Relaxed structures from a DFT study of a Si dangling bond (backed by two O and one Si) near the interface of SiO2 on Si0.75Ge0.25(110) strained to Si

They can include metastable forms and reference structures, such as a clean host or a free molecule. Learned potentials proposed many of the starting structures, and made any amorphous part.

A reaction's end (Ge24H8NO73Si128, net moment 1 μB), relaxed in r2SCAN:
234
Lattice="10.8886 0 0 0 11.5491 0 -0.1192 0.8476 31.2664" pbc="T T T"
Si 1.514 4.096 0.54
Si 1.501 0.321 0.615
Si 7.94 2.155 0.626
Si 7.975 6.071 0.626
Si 2.865 6.037 0.681
Si 1.464 7.899 0.652
Si 2.731 9.878 0.699
Si 6.638 0.21 0.849
Si 2.908 2.202 0.762
Si 6.689 4.129 0.83
Si 6.726 8.031 0.84
Si 8.084 9.935 0.805
Si 9.501 2.198 2.449
Si 0.025 4.115 2.45
Si 0.012 0.3 2.501
Si 9.502 6.019 2.459
Ge 0.02 7.947 2.57
Si 9.548 9.922 2.619
Si 4.034 6.047 2.71
Si 3.994 9.901 2.686
Si 5.35 0.247 2.775
Si 4.047 2.18 2.78
Ge 5.406 4.12 2.802
Ge 5.403 7.993 2.787
Si 1.243 0.267 4.537
Si 8.164 2.19 4.456
Si 1.289 4.155 4.484
Si 8.204 6.039 4.486
Si 6.787 0.286 4.608
Ge 2.617 2.196 4.639
Si 2.672 6.043 4.6
Si 1.303 7.939 4.606
Ge 2.648 9.897 4.627
Ge 8.188 9.901 4.597
Si 6.859 4.125 4.651
Si 6.829 7.942 4.666
Si 10.852 0.241 6.503
Si 5.459 0.253 6.549
Ge 9.469 2.166 6.47
Ge -0.019 4.147 6.486
Si 5.472 4.139 6.549
Si 4.083 6.038 6.501
Si 9.497 6.083 6.459
Si -0.026 7.975 6.542
Ge 4.077 2.204 6.584
Si 5.436 7.967 6.564
Si 4.083 9.894 6.553
Si 9.513 9.886 6.575
Ge 8.124 6.057 8.417
Ge 1.344 0.263 8.465
Si 6.792 0.261 8.476
Si 2.7 2.216 8.523
Si 8.127 2.185 8.457
Si 1.335 4.103 8.472
Si 6.775 4.097 8.487
Ge 2.718 6.046 8.468
Si 1.337 7.991 8.467
Si 6.75 8.001 8.518
Si 2.737 9.87 8.49
Si 8.147 9.894 8.493
Si 9.489 2.184 10.383
Si -0.012 4.083 10.401
Si 4.077 6.081 10.425
Ge 9.541 6.057 10.393
Si 0.017 8.013 10.421
Si 9.513 9.895 10.412
Si -0.035 11.815 10.434
Ge 5.404 11.81 10.426
Si 4.01 2.197 10.456
Ge 5.415 4.119 10.452
Si 5.429 7.983 10.471
Si 4.034 9.858 10.457
Si 8.13 2.189 12.309
Si 1.321 4.1 12.342
Ge 2.681 6.061 12.35
Si 2.679 2.184 12.387
Si 6.777 4.09 12.409
Ge 8.129 6.047 12.378
Si 1.307 8.013 12.394
Si 6.742 7.988 12.43
Si 2.707 9.893 12.405
Ge 8.16 9.895 12.387
Si 1.344 11.8 12.357
Si 6.773 11.83 12.379
Ge 9.525 2.217 14.233
Si 4.057 2.171 14.296
Si 5.429 4.071 14.338
Si 0.008 4.154 14.285
Ge 4.097 6.063 14.338
Si 9.521 6.058 14.301
Si -0.036 7.971 14.335
Ge 0.011 11.777 14.346
Si 5.414 11.82 14.295
Si 5.428 8.027 14.394
Si 4.027 9.91 14.376
Si 9.484 9.858 14.38
Si 1.446 4.103 16.149
Si 2.766 2.173 16.245
Ge 8.091 6.052 16.21
Si 6.774 11.829 16.203
Ge 8.218 2.191 16.253
Si 6.75 4.086 16.277
Si 2.72 6.038 16.273
Si 2.677 9.902 16.346
Si 8.083 9.902 16.277
Si 1.352 11.846 16.333
Ge 1.268 7.959 16.358
Si 6.694 8.011 16.393
Si 0.19 4.188 18.078
Si 9.513 5.931 18.09
Si 5.427 11.79 18.108
Si 4.104 2.176 18.186
Si 9.677 2.311 18.171
Si 5.445 4.097 18.248
Si 4.037 5.983 18.212
Si 9.396 9.991 18.21
Si 10.635 7.98 18.287
Si 3.998 9.974 18.309
Si -0.015 11.799 18.273
Si 5.279 7.949 18.364
H 3.192 2.132 19.37
O 8.609 2.727 19.356
O 8.577 5.479 19.375
O 6.363 11.67 19.445
O 1.059 4.311 19.493
O 6.373 4.078 19.623
O 3.108 5.975 19.574
O 8.545 10.199 19.614
O 3.203 10.363 19.717
O 0.85 11.537 19.66
O 6.07 7.724 19.813
Si 7.958 4.09 19.947
Si 1.923 5.309 20.438
Si 0.358 7.928 20.542
Si 7.366 10.927 20.455
Si 1.858 10.65 20.576
O 1.017 6.518 21.025
O 1.295 9.182 20.977
Si 6.083 8.241 21.342
O 6.666 9.751 21.327
O 7.863 12.106 21.428
O 8.316 4.058 21.5
O 2.514 4.489 21.682
H 10.357 11.368 21.886
O 4.601 8.299 22.016
H 9.727 9.869 21.972
O 2.036 11.47 21.95
O 6.922 7.23 22.316
N 9.905 10.71 22.507
O 3.128 2.116 22.646
O 4.966 4.028 22.623
Si 3.378 3.71 22.774
Si 8.761 4.603 22.936
Si 7.676 0.879 22.999
O 9.151 6.185 22.955
O 6.5 1.99 23.113
Si 2.096 0.993 23.165
H 10.568 10.458 23.231
O 10.064 3.825 23.474
Si 8.05 7.246 23.498
O 0.677 1.674 23.57
Si 4.44 8.384 23.628
O 8.954 1.495 23.741
Si 6.09 3.437 23.653
O 8.399 8.815 23.715
O 7.416 4.355 23.824
O 7.082 11.172 23.787
O 3.196 9.316 24.029
Si 10.229 2.361 24.158
O 4.118 6.901 24.224
O 2.934 4.09 24.295
O 5.814 8.97 24.267
Si 7.245 9.727 24.427
O 2.622 11.792 24.504
O 0.77 10.038 24.914
Si 2.37 10.281 25.03
O 5.358 3.372 25.108
O 7.801 6.782 25.052
H 0.368 9.194 25.136
Si 3.89 3.85 25.593
O 10.182 2.55 25.777
Si 3.596 6.74 25.755
O 1.992 7.008 25.842
O 7.592 9.937 25.995
O 10.28 7.166 26.116
Si 8.807 6.463 26.283
O 9.102 4.877 26.351
O 3.962 5.283 26.352
H 6.667 0.727 26.484
O 3.263 2.711 26.534
O 4.365 7.883 26.588
O 2.854 10.055 26.562
Si 0.796 7.032 26.927
Si 9.493 3.428 26.953
Si 6.768 10.915 27.007
O 5.306 10.3 27.222
Si 4.071 9.297 27.314
O 8.152 2.787 27.612
O 8.139 7.039 27.633
O 1.389 1.306 27.792
O 0.888 5.739 27.861
O 0.989 8.295 27.902
Si 2.659 2.284 27.956
O 10.492 3.569 28.225
O 7.479 10.919 28.461
O 9.876 12.04 28.544
O 2.186 3.625 28.742
O 9.672 9.441 28.715
O 3.751 1.481 28.845
Si 0.803 4.46 28.826
O 7.388 4.944 28.911
O 3.851 8.885 28.867
Si 7.469 3.345 28.975
Si 7.429 6.544 28.989
Si 0.548 12.127 28.96
O 5.947 2.828 29.063
O 5.922 7.14 29.08
Si 0.344 9.185 29.069
O 1.11 10.613 29.13
Si 8.936 10.835 29.098
Si 4.817 2.059 29.913
Si 4.773 7.984 29.856
O 8.32 2.907 30.299
O 8.323 6.973 30.286
O 0.669 1.335 30.389
O 0.556 4.887 30.367
O 0.465 8.517 30.533
O 3.794 6.973 30.662
O 8.879 10.926 30.706
O 5.53 0.897 30.781
H 3.559 10.741 30.827
O 4.018 3.049 30.914
O 5.527 8.999 30.861
H 5.598 5.026 30.978

A reaction's end (Ge24H8NO73Si128, net moment 1 μB), relaxed in r2SCAN:
234
Lattice="10.8886 0 0 0 11.5491 0 -0.1192 0.8476 31.2664" pbc="T T T"
Si 1.482 0.321 0.621
Si 7.922 2.158 0.639
Si 1.491 4.096 0.559
Si 1.452 7.898 0.638
Si 2.848 6.034 0.686
Si 7.953 6.075 0.655
Si 2.717 9.881 0.695
Si 2.884 2.204 0.778
Si 6.671 4.131 0.844
Si 6.701 8.036 0.847
Si 8.062 9.937 0.812
Si 6.617 0.215 0.851
Si -0.004 0.303 2.504
Si 9.488 2.201 2.454
Si 0.007 4.12 2.461
Si 9.489 6.026 2.471
Ge 0.007 7.954 2.557
Si 9.531 9.926 2.619
Si 4.019 6.05 2.713
Si 3.978 9.906 2.684
Si 5.337 0.248 2.779
Si 4.034 2.181 2.788
Ge 5.388 4.122 2.812
Ge 5.384 7.998 2.793
Si 1.234 0.272 4.536
Si 8.156 2.195 4.462
Si 1.28 4.162 4.489
Si 8.194 6.048 4.497
Si 6.781 0.292 4.609
Ge 2.606 2.201 4.647
Si 2.66 6.05 4.603
Si 1.292 7.946 4.596
Ge 2.638 9.902 4.627
Ge 8.179 9.906 4.6
Si 6.853 4.131 4.653
Si 6.818 7.949 4.667
Si 10.85 0.25 6.503
Ge 9.469 2.177 6.473
Ge -0.022 4.16 6.491
Si 5.471 4.152 6.549
Si 4.082 6.049 6.496
Si 9.494 6.094 6.462
Si 10.861 7.983 6.535
Si 5.457 0.263 6.553
Ge 4.079 2.216 6.585
Si 5.432 7.976 6.565
Si 4.083 9.905 6.551
Si 9.513 9.895 6.575
Ge 8.125 6.074 8.422
Ge 1.351 0.278 8.459
Si 6.797 0.275 8.476
Si 2.706 2.232 8.524
Si 8.13 2.2 8.46
Si 1.341 4.119 8.468
Si 6.781 4.113 8.48
Ge 2.723 6.062 8.466
Si 1.345 8.01 8.454
Si 6.753 8.022 8.515
Si 2.746 9.887 8.488
Si 8.152 9.909 8.492
Si -0.019 0.285 10.427
Si 9.507 2.201 10.379
Si -0.001 4.099 10.395
Ge 5.426 4.138 10.443
Si 4.095 6.105 10.42
Ge 9.561 6.081 10.392
Si 0.031 8.038 10.408
Si 4.05 9.88 10.445
Si 9.529 9.917 10.397
Ge 5.418 11.83 10.428
Si 4.025 2.216 10.452
Si 5.443 8.006 10.471
Si 8.154 2.211 12.306
Si 1.341 4.123 12.329
Ge 2.698 6.086 12.34
Si 1.37 11.823 12.342
Si 2.699 2.207 12.384
Si 6.803 4.114 12.388
Ge 8.152 6.074 12.38
Si 1.328 8.042 12.367
Si 6.759 8.013 12.425
Si 2.733 9.914 12.399
Ge 8.177 9.92 12.372
Si 6.794 11.861 12.379
Ge 9.556 2.245 14.23
Si 4.088 2.2 14.291
Si 5.455 4.101 14.306
Si 0.035 4.181 14.273
Ge 4.136 6.095 14.308
Si 9.561 6.089 14.294
Si -0.013 8.011 14.295
Ge 0.046 11.807 14.335
Si 5.448 11.854 14.304
Si 5.453 8.064 14.392
Si 9.511 9.899 14.36
Si 4.062 9.954 14.377
Si 1.491 4.126 16.119
Si 6.782 4.12 16.231
Si 2.762 6.057 16.241
Ge 8.116 6.087 16.199
Si 8.102 9.94 16.247
Si 6.788 11.861 16.228
Si 2.818 2.201 16.256
Ge 8.24 2.225 16.251
Ge 1.371 8.015 16.263
Si 1.38 11.887 16.322
Si 6.722 8.052 16.396
Si 2.752 9.973 16.364
Si 0.234 4.212 18.035
Si 9.576 5.962 18.041
Si 10.717 8.02 18.114
Si 9.453 10.03 18.133
Si 4.163 2.221 18.205
Si 9.694 2.375 18.163
Si 5.494 4.152 18.192
Si 4.072 6.016 18.168
Si 5.49 11.828 18.171
Si 0.002 11.871 18.249
Si 5.31 7.979 18.351
Si 4.042 10.017 18.355
H 3.255 2.207 19.394
O 8.684 2.823 19.399
O 8.726 5.587 19.437
O 6.454 4.215 19.548
O 1.093 4.341 19.464
O 6.479 11.738 19.506
O 3.183 5.976 19.567
O 8.58 10.094 19.583
O 0.892 11.64 19.627
O 6.076 7.684 19.822
O 3.21 10.371 19.767
Si 8.017 4.198 19.934
Si 0.514 7.963 20.301
Si 1.969 5.33 20.393
Si 7.439 10.876 20.45
H 9.188 8.786 20.64
Si 1.842 10.724 20.557
O 1.065 6.581 20.931
O 1.165 9.288 20.935
H 9.264 7.179 21.101
N 9.758 8.072 21.124
Si 6.06 8.216 21.339
O 6.7 9.708 21.306
O 8.247 4.178 21.514
O 8.105 11.893 21.515
O 2.497 4.54 21.685
O 4.586 8.306 22.014
O 1.967 11.477 21.972
H 9.861 8.372 22.094
O 6.904 7.214 22.335
O 3.101 2.122 22.593
O 4.952 3.998 22.582
Si 3.355 3.711 22.744
Si 7.704 0.843 23.002
O 6.598 2.012 22.992
Si 8.697 4.596 22.982
O 9.102 6.179 23.075
Si 2.087 1.004 23.169
O 9.962 3.742 23.471
O 0.705 1.714 23.632
Si 6.064 3.401 23.611
Si 7.967 7.241 23.578
Si 4.401 8.381 23.626
O 8.367 8.825 23.711
O 9.03 1.297 23.776
O 7.027 11.167 23.776
O 7.351 4.354 23.863
O 3.164 9.317 24.016
Si 10.211 2.307 24.191
O 4.084 6.893 24.204
O 2.923 4.076 24.27
O 5.787 8.949 24.27
Si 7.197 9.73 24.443
O 2.672 11.806 24.484
O 0.753 10.122 24.86
O 5.312 3.244 25.043
Si 2.354 10.306 25.016
O 7.721 6.819 25.127
H 0.284 9.388 25.262
Si 3.877 3.805 25.564
Si 3.58 6.704 25.742
O 10.121 2.539 25.796
O 1.972 6.932 25.842
O 7.572 9.952 25.994
O 10.251 7.155 26.099
O 9.057 4.876 26.343
O 4.009 5.246 26.299
Si 8.78 6.466 26.321
H 6.627 0.723 26.508
O 3.229 2.699 26.522
O 2.833 10.046 26.542
O 4.326 7.861 26.573
Si 0.768 7.028 26.918
Si 9.448 3.432 26.971
Si 6.738 10.91 27.028
O 5.284 10.27 27.205
Si 4.04 9.277 27.307
O 8.108 2.791 27.622
O 8.15 7.051 27.676
O 1.352 1.324 27.788
O 0.968 8.329 27.841
O 0.822 5.771 27.899
Si 2.626 2.296 27.956
O 10.456 3.583 28.228
O 7.457 10.902 28.47
O 9.848 12.042 28.548
O 2.155 3.652 28.712
O 9.662 9.443 28.705
O 3.719 1.497 28.843
Si 0.766 4.471 28.841
O 7.371 4.952 28.908
O 3.826 8.87 28.858
Si 7.433 3.352 28.991
Si 7.412 6.549 29.02
Si 0.339 9.191 29.045
Si 0.523 12.135 28.962
O 5.907 2.848 29.062
O 5.905 7.146 29.076
O 1.096 10.623 29.106
Si 8.92 10.829 29.108
Si 4.784 2.074 29.919
Si 4.752 7.98 29.861
O 8.289 2.909 30.303
O 8.304 6.975 30.311
O 0.652 1.339 30.388
O 0.528 4.873 30.384
O 0.485 8.504 30.494
O 3.774 6.965 30.657
O 8.863 10.913 30.711
O 5.507 0.914 30.777
H 3.537 10.752 30.817
O 3.98 3.064 30.911
O 5.505 8.999 30.858
H 5.59 5.03 30.981

A reaction's end (Ge24H8NO73Si128, net moment 1 μB), relaxed in HSE06:
234
Lattice="10.8886 0 0 0 11.5491 0 -0.1192 0.8476 31.2664" pbc="T T T"
Si 1.507 0.317 0.64
Si 7.941 2.161 0.649
Si 1.516 4.092 0.554
Si 7.971 6.072 0.637
Si 2.864 6.036 0.688
Si 1.467 7.898 0.666
Si 2.734 9.876 0.724
Si 2.91 2.2 0.783
Si 6.689 4.131 0.849
Si 8.072 9.938 0.812
Si 6.634 0.218 0.866
Si 6.72 8.03 0.851
Si 0.008 0.301 2.514
Si 9.501 2.2 2.465
Si 0.022 4.117 2.458
Si 9.499 6.018 2.467
Ge 0.016 7.947 2.579
Si 9.545 9.924 2.621
Si 4.031 6.046 2.719
Si 3.995 9.903 2.706
Si 5.349 0.247 2.791
Si 4.052 2.18 2.795
Ge 5.407 4.123 2.821
Ge 5.399 7.992 2.801
Si 1.238 0.266 4.545
Si 8.163 2.191 4.465
Si 1.287 4.16 4.488
Si 8.205 6.04 4.493
Si 6.788 0.288 4.617
Ge 2.612 2.197 4.647
Si 2.67 6.044 4.605
Si 1.302 7.939 4.614
Ge 2.646 9.899 4.642
Ge 8.188 9.902 4.601
Si 6.863 4.127 4.665
Si 6.831 7.941 4.675
Si 10.851 0.24 6.508
Ge 9.469 2.166 6.476
Ge -0.019 4.149 6.49
Si 4.085 6.039 6.501
Si 9.499 6.087 6.46
Si -0.026 7.977 6.546
Si 5.461 0.254 6.555
Ge 4.08 2.205 6.588
Si 5.473 4.142 6.554
Si 5.437 7.968 6.569
Si 4.087 9.895 6.561
Si 9.514 9.886 6.579
Ge 8.123 6.06 8.415
Ge 1.347 0.263 8.466
Si 6.795 0.262 8.478
Si 2.701 2.219 8.525
Si 8.126 2.186 8.459
Si 1.337 4.104 8.473
Si 6.776 4.098 8.488
Ge 2.719 6.048 8.467
Si 1.339 7.994 8.466
Si 6.75 8.005 8.52
Si 2.74 9.869 8.493
Si 8.148 9.895 8.493
Si 9.49 2.185 10.38
Si -0.01 4.082 10.399
Si 4.08 6.086 10.421
Ge 9.546 6.06 10.389
Si 0.019 8.019 10.416
Si 9.515 9.897 10.407
Si -0.035 11.817 10.431
Ge 5.403 11.811 10.425
Si 4.009 2.198 10.454
Ge 5.414 4.12 10.45
Si 5.431 7.985 10.471
Si 4.036 9.857 10.456
Si 8.131 2.191 12.301
Si 1.323 4.101 12.336
Ge 2.68 6.065 12.343
Si 1.347 11.8 12.348
Si 2.678 2.185 12.381
Si 6.78 4.09 12.403
Ge 8.131 6.049 12.371
Si 1.309 8.019 12.387
Si 6.743 7.99 12.427
Si 2.709 9.896 12.4
Ge 8.162 9.897 12.381
Si 6.775 11.833 12.376
Ge 9.53 2.219 14.222
Si 4.058 2.171 14.283
Si 5.429 4.07 14.323
Si 0.012 4.158 14.276
Ge 4.101 6.066 14.327
Si 9.528 6.061 14.29
Si -0.033 7.973 14.324
Ge 0.015 11.776 14.335
Si 5.416 11.822 14.287
Si 5.43 8.032 14.388
Si 4.03 9.914 14.367
Si 9.486 9.858 14.372
Si 1.455 4.104 16.135
Si 2.772 2.173 16.231
Ge 8.219 2.192 16.24
Ge 8.09 6.056 16.192
Si 6.775 11.829 16.194
Si 6.754 4.087 16.253
Si 2.724 6.038 16.262
Ge 1.272 7.961 16.344
Si 2.682 9.905 16.332
Si 8.083 9.903 16.263
Si 1.359 11.848 16.317
Si 6.693 8.016 16.387
Si 0.198 4.193 18.061
Si 9.517 5.931 18.066
Si 5.43 11.787 18.1
Si 4.115 2.177 18.165
Si 9.686 2.318 18.151
Si 5.456 4.094 18.22
Si 4.045 5.976 18.197
Si 9.397 9.997 18.192
Si 10.63 7.984 18.262
Si 3.995 9.976 18.298
Si -0.012 11.805 18.25
Si 5.274 7.949 18.358
H 3.205 2.144 19.347
O 8.632 2.73 19.345
O 8.587 5.476 19.351
O 6.361 11.663 19.437
O 1.06 4.32 19.476
O 6.39 4.072 19.585
O 3.125 5.949 19.559
O 8.547 10.209 19.592
O 0.851 11.552 19.635
O 3.193 10.368 19.697
O 6.054 7.722 19.809
Si 7.969 4.09 19.923
Si 1.928 5.311 20.421
Si 7.369 10.922 20.441
Si 0.355 7.931 20.516
Si 1.848 10.66 20.553
O 1.275 9.197 20.942
O 1.035 6.533 20.991
Si 6.085 8.237 21.337
O 6.677 9.741 21.306
O 7.862 12.094 21.422
O 8.313 4.067 21.477
O 2.502 4.497 21.676
H 10.357 11.351 21.922
O 2.011 11.474 21.932
O 4.61 8.303 22.018
H 9.73 9.852 22.009
O 6.923 7.23 22.312
N 9.891 10.699 22.536
O 3.088 2.117 22.621
O 4.947 4 22.606
Si 3.358 3.702 22.761
Si 8.742 4.596 22.92
Si 7.67 0.861 22.992
O 9.138 6.173 22.952
O 6.497 1.975 23.101
Si 2.069 0.99 23.15
H 10.533 10.46 23.282
O 10.032 3.807 23.466
Si 8.044 7.236 23.499
O 0.654 1.667 23.572
Si 6.074 3.418 23.633
Si 4.442 8.385 23.627
O 8.393 8.803 23.717
O 8.937 1.475 23.753
O 7.389 4.35 23.793
O 7.064 11.155 23.77
O 3.212 9.331 24.022
Si 10.206 2.351 24.16
O 4.095 6.91 24.22
O 2.928 4.078 24.284
O 5.819 8.95 24.272
Si 7.242 9.719 24.421
O 2.611 11.796 24.483
O 0.788 10.028 24.919
Si 2.384 10.289 25.024
O 5.347 3.355 25.088
O 7.808 6.772 25.054
H 0.401 9.184 25.155
Si 3.886 3.842 25.578
O 10.161 2.551 25.777
Si 3.586 6.736 25.752
O 1.984 6.993 25.858
O 7.599 9.946 25.98
O 10.277 7.152 26.139
O 3.966 5.277 26.327
Si 8.802 6.456 26.293
O 9.089 4.872 26.362
H 6.654 0.725 26.478
O 3.259 2.714 26.531
O 2.883 10.065 26.55
O 4.354 7.873 26.587
Si 0.793 7.032 26.946
Si 9.491 3.429 26.962
Si 6.777 10.914 26.999
O 5.329 10.278 27.227
Si 4.084 9.291 27.311
O 8.161 2.791 27.643
O 8.128 7.031 27.64
O 1.405 1.308 27.819
O 0.89 5.759 27.901
O 0.986 8.309 27.902
Si 2.67 2.294 27.96
O 10.506 3.579 28.215
O 7.503 10.928 28.441
O 9.895 12.041 28.57
O 2.193 3.636 28.735
O 9.684 9.448 28.738
O 3.771 1.505 28.844
Si 0.81 4.462 28.835
O 7.395 4.947 28.934
O 3.865 8.881 28.864
Si 7.481 3.352 29.004
Si 7.427 6.544 29.002
Si 0.566 12.125 28.983
O 5.96 2.839 29.097
O 5.92 7.132 29.094
Si 0.355 9.19 29.08
O 1.124 10.613 29.145
Si 8.944 10.84 29.106
Si 4.821 2.073 29.93
Si 4.773 7.981 29.863
O 8.327 2.921 30.328
O 8.315 6.976 30.299
O 0.686 1.324 30.413
O 0.565 4.866 30.381
O 0.484 8.521 30.54
O 3.787 6.98 30.669
O 8.851 10.928 30.709
O 5.523 0.912 30.803
O 4.008 3.052 30.926
O 5.526 8.989 30.871
H 3.564 10.742 30.856
H 5.596 5.022 30.999

A reaction's end (Ge24H8NO73Si128, net moment 1 μB), relaxed in HSE06:
234
Lattice="10.8886 0 0 0 11.5491 0 -0.1192 0.8476 31.2664" pbc="T T T"
Si 1.494 0.32 0.643
Si 7.933 2.164 0.648
Si 1.505 4.096 0.553
Si 7.965 6.079 0.63
Si 2.86 6.038 0.682
Si 1.462 7.9 0.663
Si 2.726 9.88 0.721
Si 2.897 2.204 0.782
Si 6.685 4.136 0.845
Si 6.706 8.032 0.847
Si 8.062 9.936 0.816
Si 6.627 0.221 0.863
Si 0.002 0.304 2.517
Si 9.497 2.204 2.463
Si 0.017 4.123 2.459
Si 9.494 6.025 2.463
Ge 0.013 7.951 2.577
Si 9.539 9.927 2.621
Si 4.027 6.048 2.714
Si 3.991 9.907 2.702
Si 5.346 0.25 2.79
Si 4.049 2.183 2.791
Ge 5.405 4.126 2.818
Ge 5.393 7.994 2.8
Si 1.239 0.271 4.545
Si 8.163 2.195 4.465
Si 1.286 4.164 4.486
Si 8.205 6.045 4.49
Si 6.788 0.293 4.616
Ge 2.612 2.202 4.644
Si 2.67 6.048 4.603
Si 1.303 7.944 4.611
Ge 2.647 9.904 4.641
Ge 8.187 9.906 4.601
Si 6.864 4.132 4.66
Si 6.83 7.945 4.672
Si 10.855 0.245 6.507
Ge 9.472 2.171 6.475
Si 5.478 4.148 6.55
Ge -0.016 4.154 6.489
Si 4.089 6.045 6.497
Si 9.503 6.093 6.456
Si -0.021 7.983 6.544
Si 5.465 0.26 6.556
Ge 4.084 2.211 6.583
Si 5.44 7.973 6.568
Si 4.092 9.901 6.56
Si 9.518 9.891 6.575
Ge 8.131 6.067 8.412
Ge 1.356 0.269 8.461
Si 6.801 0.269 8.48
Si 2.709 2.225 8.521
Si 8.134 2.192 8.462
Si 1.344 4.11 8.47
Si 6.784 4.104 8.481
Ge 2.726 6.054 8.464
Si 1.348 8.002 8.461
Si 6.756 8.011 8.518
Si 2.75 9.876 8.494
Si 8.153 9.901 8.488
Si 4.021 2.206 10.448
Si 9.503 2.191 10.382
Si 0.001 4.089 10.397
Ge 5.427 4.128 10.442
Si 4.09 6.092 10.418
Ge 9.559 6.069 10.381
Si 0.032 8.028 10.41
Si 9.526 9.904 10.396
Si -0.022 11.823 10.425
Ge 5.415 11.819 10.432
Si 5.442 7.992 10.473
Si 4.048 9.864 10.46
Si 8.149 2.197 12.307
Si 1.337 4.106 12.333
Ge 2.692 6.073 12.341
Si 1.363 11.807 12.34
Si 2.692 2.191 12.373
Si 6.8 4.099 12.387
Ge 8.15 6.059 12.366
Si 1.323 8.029 12.379
Si 6.758 7.998 12.428
Si 2.727 9.903 12.407
Ge 8.175 9.905 12.367
Si 6.792 11.842 12.383
Ge 9.54 2.223 14.238
Si 4.082 2.177 14.267
Si 5.442 4.078 14.295
Si 0.026 4.16 14.274
Ge 4.119 6.076 14.321
Si 9.551 6.068 14.283
Si -0.014 7.988 14.314
Si 9.503 9.873 14.35
Ge 0.036 11.786 14.328
Si 5.439 11.832 14.302
Si 5.455 8.041 14.397
Si 4.056 9.925 14.376
Si 1.483 4.102 16.118
Si 2.806 2.18 16.215
Si 6.759 4.094 16.221
Ge 8.103 6.053 16.174
Si 8.101 9.923 16.235
Si 6.773 11.835 16.237
Ge 8.222 2.2 16.261
Si 2.735 6.047 16.251
Ge 1.301 7.984 16.322
Si 1.392 11.863 16.3
Si 6.728 8.025 16.399
Si 2.727 9.927 16.356
Si 0.24 4.16 18.046
Si 9.557 5.873 18.015
Si 9.435 10.078 18.131
Si 4.126 2.198 18.166
Si 9.693 2.332 18.17
Si 5.468 4.114 18.182
Si 4.053 5.991 18.184
Si 10.579 7.996 18.233
Si 5.452 11.814 18.182
Si 0.029 11.862 18.228
Si 5.308 7.946 18.365
Si 4.023 9.978 18.357
H 8.975 7.886 18.517
H 3.204 2.193 19.338
O 8.689 2.736 19.414
O 8.682 5.466 19.36
O 6.435 4.1 19.52
O 1.09 4.316 19.46
O 8.56 10.283 19.52
O 6.39 11.783 19.538
O 3.142 5.961 19.553
O 0.905 11.614 19.597
O 3.164 10.293 19.741
O 6.097 7.664 19.805
Si 7.993 4.107 19.93
Si 1.93 5.334 20.403
Si 7.409 10.934 20.444
Si 0.28 7.932 20.494
Si 1.802 10.659 20.549
O 1.01 6.552 20.925
H 9.023 7.307 20.915
O 1.1 9.254 20.912
H 9.224 8.916 21.142
O 6.699 9.719 21.241
N 9.653 8.012 21.278
Si 6.142 8.202 21.325
O 8.194 4.14 21.503
O 8.043 11.928 21.542
O 2.487 4.541 21.68
O 1.961 11.437 21.944
O 4.677 8.234 22.02
O 7.051 7.247 22.285
O 3.011 2.112 22.574
O 4.914 3.943 22.591
Si 3.314 3.687 22.745
Si 8.673 4.542 22.974
Si 7.649 0.8 23.052
O 6.562 1.98 23.057
O 9.188 6.068 23.081
Si 2.048 0.955 23.153
O 9.897 3.61 23.425
Si 8.192 7.296 23.466
O 0.649 1.606 23.64
Si 6.035 3.385 23.63
Si 4.47 8.329 23.625
O 8.442 8.895 23.709
O 6.947 11.114 23.779
O 8.975 1.192 23.86
O 7.322 4.334 23.855
O 3.244 9.294 23.979
Si 10.165 2.218 24.2
O 4.095 6.862 24.217
O 2.896 4.052 24.274
O 5.842 8.869 24.294
Si 7.226 9.691 24.452
O 2.682 11.775 24.456
H 0.406 9.181 24.777
O 0.81 10.047 24.812
O 7.864 6.873 25.031
Si 2.403 10.261 24.965
O 5.288 3.251 25.066
Si 3.849 3.799 25.568
O 10.113 2.522 25.797
Si 3.594 6.701 25.752
O 1.997 6.973 25.863
O 7.593 9.957 25.999
O 10.295 7.145 26.148
O 9.064 4.877 26.325
O 3.975 5.234 26.311
Si 8.811 6.474 26.278
H 6.642 0.729 26.518
O 3.206 2.695 26.532
O 2.875 10.02 26.5
O 4.364 7.839 26.586
Si 9.461 3.444 26.956
Si 0.807 7.042 26.951
Si 6.758 10.91 27.02
O 5.307 10.269 27.208
Si 4.072 9.267 27.287
O 8.134 2.808 27.641
O 8.126 7.025 27.631
O 1.371 1.305 27.832
O 0.906 5.773 27.916
O 0.999 8.316 27.908
Si 2.638 2.286 27.971
O 10.48 3.611 28.204
O 7.475 10.9 28.466
O 9.865 12.033 28.579
O 2.167 3.628 28.747
O 9.675 9.436 28.735
O 3.751 1.504 28.848
Si 0.793 4.472 28.838
O 3.854 8.877 28.847
O 7.378 4.955 28.944
Si 7.46 3.36 29.007
Si 7.423 6.551 28.996
Si 0.534 12.122 28.996
O 5.94 2.844 29.096
O 5.918 7.145 29.089
Si 0.348 9.187 29.081
Si 8.927 10.82 29.113
O 1.105 10.616 29.16
Si 4.804 2.076 29.93
Si 4.764 7.986 29.854
O 8.312 2.922 30.325
O 8.311 6.985 30.293
O 0.655 1.325 30.424
O 0.545 4.867 30.386
O 0.474 8.517 30.542
O 3.781 6.983 30.661
O 8.848 10.908 30.717
O 5.513 0.918 30.803
O 3.994 3.057 30.926
O 5.51 8.995 30.868
H 3.554 10.749 30.852
H 5.586 5.023 31
